Relaxed structures from a DFT study of interstitial H in amorphous In-Ga-Zn oxide (In:Ga:Zn = 2:1:1)

They can include metastable forms and reference structures, such as a clean host or a free molecule. Learned potentials proposed many of the starting structures, and made any amorphous part.

A periodic cell (Ga18HIn36O99Zn18, charge -1), relaxed in r2SCAN:
172
Lattice="13.0742 0 0 0 13.0742 0 0 0 13.0742" pbc="T T T"
Zn 1.516 4.994 0.05
O 0.974 3.071 0.124
Zn 12.943 10.356 0.109
O 8.403 6.157 0.15
In 3.412 9.304 0.152
Zn 7.544 4.424 0.541
O 9.341 9.861 0.518
O 2.96 0.398 0.597
O 11.197 1.72 0.575
In 6.324 1.636 0.706
O 9.057 3.252 0.71
O 0.141 6.385 0.652
O 5.697 7.489 0.701
Zn 2.789 2.432 0.805
Ga 10.632 8.637 0.795
H 9.872 3.783 0.901
O 2.868 7.427 0.886
Zn 1.676 12.107 1.034
O 12.793 12.256 1.004
O 2.882 4.455 1.349
In 4.359 5.958 1.287
O 12.232 9.251 1.531
O 6.838 10.999 1.539
O 10.055 12.534 1.632
In 12.603 2.835 1.685
O 6.063 4.648 1.739
O 11.226 4.465 1.824
In 9.002 1.279 1.947
Ga 11.805 6.184 1.862
O 4.045 10.241 1.897
Zn 8.488 6.852 1.963
Zn 1.315 7.409 1.968
In 5.855 9.141 2.036
Zn 8.725 11.104 1.965
O 10.388 7.333 2.09
O 5.257 1.42 2.467
In 3.602 0.262 2.848
O 2.299 1.933 2.769
O 7.554 8.309 2.827
O 2.158 11.874 2.91
In 11.74 12.471 2.862
O 1.542 8.874 3.168
O 12.587 1.318 3.288
O 0.616 3.875 3.282
Zn 9.957 4.261 3.334
O 8.396 5.381 3.33
In 2.768 3.957 3.373
O 12.864 6.701 3.354
O 7.958 0.169 3.473
O 9.832 2.375 3.515
Ga 3.173 9.67 3.455
Ga 6.141 4.786 3.556
O 4.224 5.445 3.556
In 12.583 9.013 3.648
O 4.625 8.507 3.761
O 9.271 10.555 3.751
O 12.802 11.145 4.02
In 6.411 1.29 4.25
Ga 8.124 9.244 4.269
Ga 1.096 1.889 4.367
Ga 12.958 5.113 4.449
O 6.381 3.329 4.684
Ga 1.466 11.709 4.716
O 4.658 0.134 4.751
O 11.198 4.73 4.837
O 6.372 6.125 4.859
In 11.123 1.771 4.999
Ga 8.189 6.209 4.978
O 3.065 10.675 5.032
O 10.769 12.769 5.003
In 8.704 12.099 5.11
O 1.778 0.384 5.239
O 2.723 2.861 5.183
In 4.454 6.968 5.159
O 8.811 7.883 5.289
O 6.968 10.28 5.383
O 11.683 9.104 5.499
O 1.254 5.335 5.626
Zn 5.614 11.804 5.623
O 12.939 2.529 5.689
O 2.683 7.923 5.913
Zn 3.528 1.178 6.015
O 7.101 0.119 6.051
In 11.699 11.168 6.139
Zn 2.807 4.323 6.43
O 8.388 5.027 6.374
O 0.672 11.223 6.437
O 4.43 5.332 6.643
In 6.311 4.042 6.696
In 10.366 4.463 6.713
Zn 1.352 6.939 6.664
O 9.55 10.738 6.678
O 10.11 2.319 6.769
In 10.109 8.568 6.797
In 3.404 9.626 6.812
O 5 2.307 7.11
O 5.098 8.156 7.103
O 5.093 11.052 7.335
O 10.429 6.504 7.425
In 6.655 9.518 7.352
Zn 6.526 1.031 7.659
In 0.223 2.82 7.709
O 3.204 0.297 7.904
O 8.296 8.264 8.05
In 1.346 12.337 8.006
O 7.638 2.671 8.132
O 2.178 3.56 8.132
O 11.83 4.244 8.137
Zn 8.478 6.22 8.249
O 0.504 6.577 8.257
O 0.169 0.933 8.353
Ga 9.305 1.817 8.351
O 6.666 5.347 8.385
In 4.973 6.492 8.426
O 11.476 8.711 8.431
O 11.357 11.839 8.437
O 2.768 10.601 8.493
Zn 9.437 11.578 8.454
Ga 11.822 6.903 8.585
O 8.539 0.161 8.81
Ga 4.265 12.01 8.788
In 3.792 2.214 8.89
O 5.579 0.292 9.254
O 3.163 6.22 9.309
In 1.413 5.127 9.464
O 6.625 9.873 9.452
O 10.609 2.158 9.684
O 9.086 5.023 9.71
In 11.932 0.275 9.819
Ga 8.244 9.014 9.806
In 11.955 10.158 9.825
O 0.522 11.576 9.781
O 5.12 3.465 9.943
In 7.295 3.848 9.904
Ga 11.438 4.054 9.982
O 9.58 10.267 9.979
O 0.204 3.555 10.126
O 11.704 6.107 10.251
O 5.342 7.296 10.449
In 7.219 0.224 10.566
Zn 5.198 9.303 10.63
In 1.995 10.34 10.583
O 3.707 11.748 10.582
O 2.766 1.798 10.669
O 0.363 8.92 10.742
O 8.283 7.619 10.94
O 7.885 2.115 11.118
Ga 3.407 6.818 11.05
O 3.263 8.693 11.162
Zn 0.994 2.278 11.37
O 1.575 6.024 11.418
O 12.977 0.729 11.531
In 9.761 6.099 11.493
O 10.324 0.112 11.631
Ga 4.9 3.934 11.698
O 10.711 4.129 11.688
In 12.911 7.208 11.719
O 7.713 11.613 11.666
In 3.801 0.404 11.78
O 6.661 4.664 11.825
O 11.701 10.885 11.829
In 9.852 2.24 11.901
In 6.67 6.846 12.047
In 9.67 11.133 11.975
O 4.091 5.505 12.197
O 5.769 0.026 12.419
O 10.973 7.631 12.363
O 5.311 9.957 12.436
Ga 11.826 0.158 12.839
O 4.594 2.514 12.813
O 1.781 10.589 12.801
Ga 6.35 11.37 12.899

A periodic cell (Ga18HIn36O99Zn18, charge -1), relaxed in HSE06:
172
Lattice="13.0742 0 0 0 13.0742 0 0 0 13.0742" pbc="T T T"
Zn 1.528 5.002 0.041
O 0.989 3.079 0.126
O 8.403 6.157 0.148
In 3.42 9.299 0.137
Zn 12.94 10.371 0.092
O 11.241 1.754 0.54
O 9.391 9.897 0.505
O 2.954 0.397 0.587
Zn 7.547 4.428 0.555
O 0.143 6.396 0.639
In 6.294 1.594 0.734
O 9.057 3.234 0.715
O 5.702 7.486 0.692
Zn 2.801 2.433 0.806
Ga 10.65 8.641 0.766
H 9.868 3.761 0.903
O 2.887 7.433 0.883
Zn 1.69 12.094 1.024
O 12.789 12.261 0.989
In 4.364 5.958 1.276
O 2.88 4.481 1.366
O 12.252 9.236 1.514
O 6.846 10.97 1.516
In 12.613 2.854 1.675
O 10.039 12.581 1.679
O 11.241 4.472 1.825
O 6.068 4.672 1.764
Ga 11.807 6.194 1.846
Zn 1.312 7.429 1.937
O 4.047 10.194 1.893
In 8.948 1.282 1.984
Zn 8.498 6.857 1.973
In 5.854 9.126 2.038
Zn 8.737 11.098 1.958
O 10.395 7.344 2.058
O 5.237 1.388 2.492
O 2.303 1.955 2.757
O 7.55 8.319 2.837
In 11.747 12.511 2.846
In 3.566 0.279 2.9
O 2.178 11.854 2.896
O 1.539 8.858 3.178
O 12.586 1.341 3.271
O 0.616 3.868 3.296
Zn 9.975 4.261 3.337
O 8.431 5.398 3.345
O 12.845 6.701 3.348
In 2.757 3.968 3.371
O 7.93 0.189 3.51
O 9.834 2.374 3.514
Ga 3.171 9.656 3.455
Ga 6.104 4.784 3.578
O 4.213 5.441 3.573
In 12.588 9.026 3.627
O 4.627 8.508 3.78
O 9.229 10.57 3.764
O 12.793 11.161 3.988
In 6.385 1.292 4.272
Ga 8.109 9.246 4.288
Ga 1.087 1.909 4.353
Ga 12.954 5.127 4.437
O 6.368 3.329 4.702
Ga 1.457 11.712 4.698
O 4.662 0.129 4.778
O 11.215 4.699 4.853
O 6.372 6.128 4.855
In 11.112 1.783 5.002
Ga 8.187 6.211 4.982
O 3.022 10.65 5.033
O 10.763 12.788 4.996
In 8.709 12.117 5.109
O 1.817 0.392 5.152
O 2.716 2.871 5.173
In 4.456 6.968 5.166
O 8.812 7.886 5.294
O 6.968 10.261 5.424
O 11.68 9.118 5.469
O 1.241 5.338 5.62
O 12.936 2.475 5.703
Zn 5.642 11.81 5.657
O 2.702 7.915 5.944
Zn 3.515 1.181 6.023
O 7.11 0.116 6.067
In 11.688 11.176 6.094
Zn 2.8 4.321 6.429
O 8.394 5.042 6.387
O 0.633 11.306 6.418
O 4.428 5.334 6.638
In 6.299 4.037 6.708
In 10.371 4.471 6.72
Zn 1.34 6.939 6.65
O 9.587 10.755 6.667
O 10.104 2.334 6.771
In 10.121 8.57 6.787
In 3.408 9.627 6.808
O 4.992 2.313 7.134
O 5.094 8.146 7.124
O 5.079 11.035 7.345
O 10.449 6.507 7.414
In 6.641 9.496 7.367
Zn 6.531 1.039 7.674
In 0.22 2.808 7.705
O 3.188 0.299 7.91
O 8.304 8.264 8.044
In 1.335 12.327 8.028
O 7.641 2.678 8.143
O 2.165 3.556 8.132
O 11.829 4.218 8.142
Zn 8.461 6.217 8.232
O 0.501 6.573 8.254
O 0.194 0.941 8.384
Ga 9.307 1.825 8.357
O 6.639 5.332 8.378
In 4.962 6.481 8.425
O 11.475 8.715 8.422
O 2.75 10.595 8.472
Zn 9.453 11.587 8.454
O 11.364 11.853 8.477
Ga 11.823 6.91 8.586
O 8.544 0.17 8.813
Ga 4.252 12.012 8.783
In 3.787 2.218 8.901
O 5.586 0.269 9.252
O 3.172 6.187 9.317
O 6.626 9.847 9.448
In 1.409 5.133 9.454
O 10.617 2.15 9.684
O 9.037 5.059 9.723
In 11.93 0.29 9.819
Ga 8.249 9.004 9.8
In 11.967 10.157 9.811
O 0.536 11.549 9.782
In 7.289 3.85 9.91
O 5.131 3.435 9.966
Ga 11.463 4.047 9.99
O 9.564 10.268 9.97
O 0.219 3.572 10.141
O 11.699 6.102 10.241
O 5.343 7.269 10.457
In 7.217 0.236 10.561
Zn 5.205 9.273 10.63
In 1.996 10.314 10.571
O 3.681 11.746 10.563
O 2.798 1.796 10.684
O 0.365 8.899 10.719
O 8.279 7.638 10.963
O 7.906 2.111 11.101
Ga 3.409 6.801 11.05
O 3.264 8.677 11.155
Zn 1.011 2.276 11.369
O 1.57 6.028 11.405
O 13.004 0.717 11.507
In 9.75 6.099 11.487
O 10.351 0.115 11.65
Ga 4.908 3.921 11.712
O 10.681 4.128 11.662
In 12.908 7.201 11.699
O 7.728 11.653 11.676
In 3.787 0.371 11.783
O 6.658 4.663 11.833
O 11.691 10.837 11.801
In 9.851 2.238 11.907
In 9.68 11.145 11.946
In 6.678 6.835 12.049
O 4.076 5.483 12.199
O 5.752 0.017 12.417
O 10.979 7.607 12.354
O 5.3 9.97 12.418
Ga 11.859 0.196 12.83
O 4.611 2.523 12.847
O 1.787 10.572 12.791
Ga 6.355 11.364 12.887
